Relaxed surfaces of Sr2ZnMg3P4 (Pm)

Miller indices refer to the conventional cell with roughly a = 7.4 Å, b = 4.3 Å, c = 7.2 Å, beta = 90.0°. A slab's termination, or an adsorbate's site, needn't be the most stable one. Unless it was free, the lattice is the bulk crystal's, which may come from another functional.

A (11-1) slab (12 Mg, 16 P, 8 Sr and 4 Zn atoms), relaxed in r2SCAN with the first 20 atoms held:
40
Lattice="8.3713 0 0 -2.1486 8.2137 0 0 0 27.1523" pbc="T T F"
Mg 0.166 0.02 10.981
Mg -0.882 4.174 10.975
P 6.798 1.783 11.71
P 5.763 5.89 11.736
Sr 4.074 3.274 11.928
Sr 2.986 7.347 11.936
P 1.334 4.774 12.131
P 2.414 0.582 12.178
Mg 0.68 2.36 12.903
Zn -0.384 6.488 12.899
Mg 5.339 5.803 14.249
Mg 6.387 1.649 14.256
P 4.648 3.412 14.985
P 3.613 7.519 15.011
Sr 2.984 0.762 15.211
Sr 1.924 4.903 15.203
P -0.816 6.403 15.406
P 0.264 2.211 15.453
Mg 6.901 3.989 16.178
Zn 5.837 8.117 16.174
Mg 1.229 2.565 8.021
Mg 0.179 6.576 8.005
P 0.59 0.152 8.397
P -0.536 4.246 8.394
Sr 5.109 5.727 8.644
Sr 6.196 1.616 8.658
P 3.474 3.158 8.913
P 2.435 7.162 8.884
Mg 2.88 0.742 9.67
Zn 1.882 4.892 9.725
Mg 4.156 3.284 17.496
Mg 3.119 7.388 17.485
P 3.625 0.937 18.329
P 2.468 5.039 18.304
Sr 0.857 2.402 18.532
Sr -0.194 6.545 18.479
P 5.418 8.03 18.644
P 6.487 3.849 18.75
Zn 5.882 1.535 18.864
Mg 4.738 5.625 19.188

A (201) slab (12 Mg, 16 P, 8 Sr and 4 Zn atoms), relaxed in r2SCAN with the first 20 atoms held:
40
Lattice="4.2426 0 0 0 16.1972 0 0 0 27.1949" pbc="T T F"
Mg 0 6.61 10.977
Mg 2.121 14.715 11.031
P 2.121 5.354 11.744
P 0 13.499 11.755
Sr 2.121 11.188 11.941
Sr 0 3.088 11.979
P 0 8.948 12.134
P 2.121 0.798 12.218
Mg 2.121 7.69 12.918
Zn 0 15.789 12.942
Mg 2.121 4.948 14.308
Mg 0 13.04 14.253
P 0 3.731 15.032
P 2.121 11.784 15.02
Sr 2.121 1.421 15.218
Sr 0 9.518 15.256
P 0 15.377 15.411
P 2.121 7.228 15.494
Zn 0 6.022 16.218
Mg 2.121 14.12 16.194
Mg 0 0.168 7.965
Mg 2.121 8.289 8.09
P 0 7.046 8.428
P 2.121 15.112 8.42
Sr 2.121 4.741 8.657
Sr 0 12.818 8.697
P 0 2.514 8.885
P 2.121 10.598 8.948
Mg 2.121 1.313 9.688
Zn 0 9.458 9.738
Mg 0 3.202 17.503
Mg 2.121 11.294 17.534
P 2.121 2.004 18.335
P 0 10.157 18.356
Sr 2.121 7.891 18.513
Sr 0 15.967 18.564
P 0 5.627 18.694
P 2.121 13.666 18.766
Zn 0 12.478 18.925
Mg 2.121 4.365 19.183

A (001) slab (6 Mg, 8 P, 4 Sr and 2 Zn atoms), relaxed in r2SCAN with the first 8 atoms held:
20
Lattice="4.2426 0 0 0 7.354 0 0 0 28.0204" pbc="T T F"
P 2.121 1.219 12.302
P 0 4.907 12.349
Mg 0 2.472 13.073
Mg 2.121 6.103 13.104
Mg 2.121 1.233 14.917
Zn 0 4.889 14.928
P 0 2.502 15.682
P 2.121 6.081 15.675
Mg 2.121 1.247 7.774
Zn 0 4.887 8.055
P 0 2.505 8.39
P 2.121 6.085 8.365
Sr 2.121 3.676 10.39
Sr 0 7.351 10.386
Sr 2.121 3.692 17.593
Sr 0 7.329 17.604
P 2.121 1.217 19.583
P 0 4.9 19.614
Mg 0 2.444 20.185
Mg 2.121 6.125 20.207

A (010) slab (18 Mg, 24 P, 12 Sr and 6 Zn atoms), relaxed in r2SCAN:
60
Lattice="10.3022 0 0 -0.1943 10.3029 0 0 0 28.1277" pbc="T T F"
P 9.86 3.128 7.695
P 0.151 7.165 7.706
Mg 1.314 4.946 7.791
Sr 10.07 10.285 7.779
Zn 8.997 5.295 8.213
Sr 7.732 2.623 9.784
Mg 0.903 2.771 9.823
P 2.838 4.624 9.775
Sr 2.335 7.705 9.806
P 7.904 9.821 9.802
P 2.183 0.462 9.868
P 7.356 5.649 9.907
Mg 9.182 7.546 9.87
Mg 6.306 7.927 10.008
Mg 3.779 2.341 10.065
Zn 3.539 0.134 11.936
P 5.441 2.05 11.88
Mg 1.399 4.948 11.924
Sr 5.061 5.139 11.862
P 4.611 8.287 11.861
Mg 6.482 10.156 11.929
Sr 10.296 0.001 11.988
P 9.831 3.136 11.99
Zn 8.69 5.353 11.984
P 0.221 7.201 12.005
Mg 4.046 2.343 14.026
P 2.83 4.637 14.042
Mg 6.053 7.939 14.038
P 2.262 0.495 14.073
Sr 7.676 2.601 14.068
Mg 0.999 2.787 14.089
P 7.316 5.647 14.055
Mg 9.1 7.494 14.102
Sr 2.428 7.753 14.06
P 7.884 9.788 14.085
Zn 3.636 0.201 16.143
P 5.47 2.049 16.123
Sr 5.047 5.152 16.14
P 4.583 8.288 16.138
Mg 1.428 5.004 16.199
Zn 8.593 5.285 16.191
P 0.192 7.202 16.248
Mg 6.453 10.099 16.204
P 9.86 3.135 16.266
Sr -0.187 10.29 16.265
Mg 1.252 2.776 18.119
Mg 8.833 7.492 18.062
P 2.302 0.497 18.221
Mg 4.128 2.394 18.258
Sr 7.583 2.554 18.322
P 2.85 4.669 18.326
P 7.237 5.614 18.26
Sr 2.484 7.774 18.343
Mg 5.957 7.922 18.305
P 7.892 9.776 18.352
Zn 3.943 0.144 19.915
Sr 5.016 5.134 20.349
Mg 6.368 10.097 20.337
P 5.4 2.014 20.422
P 4.612 8.28 20.432
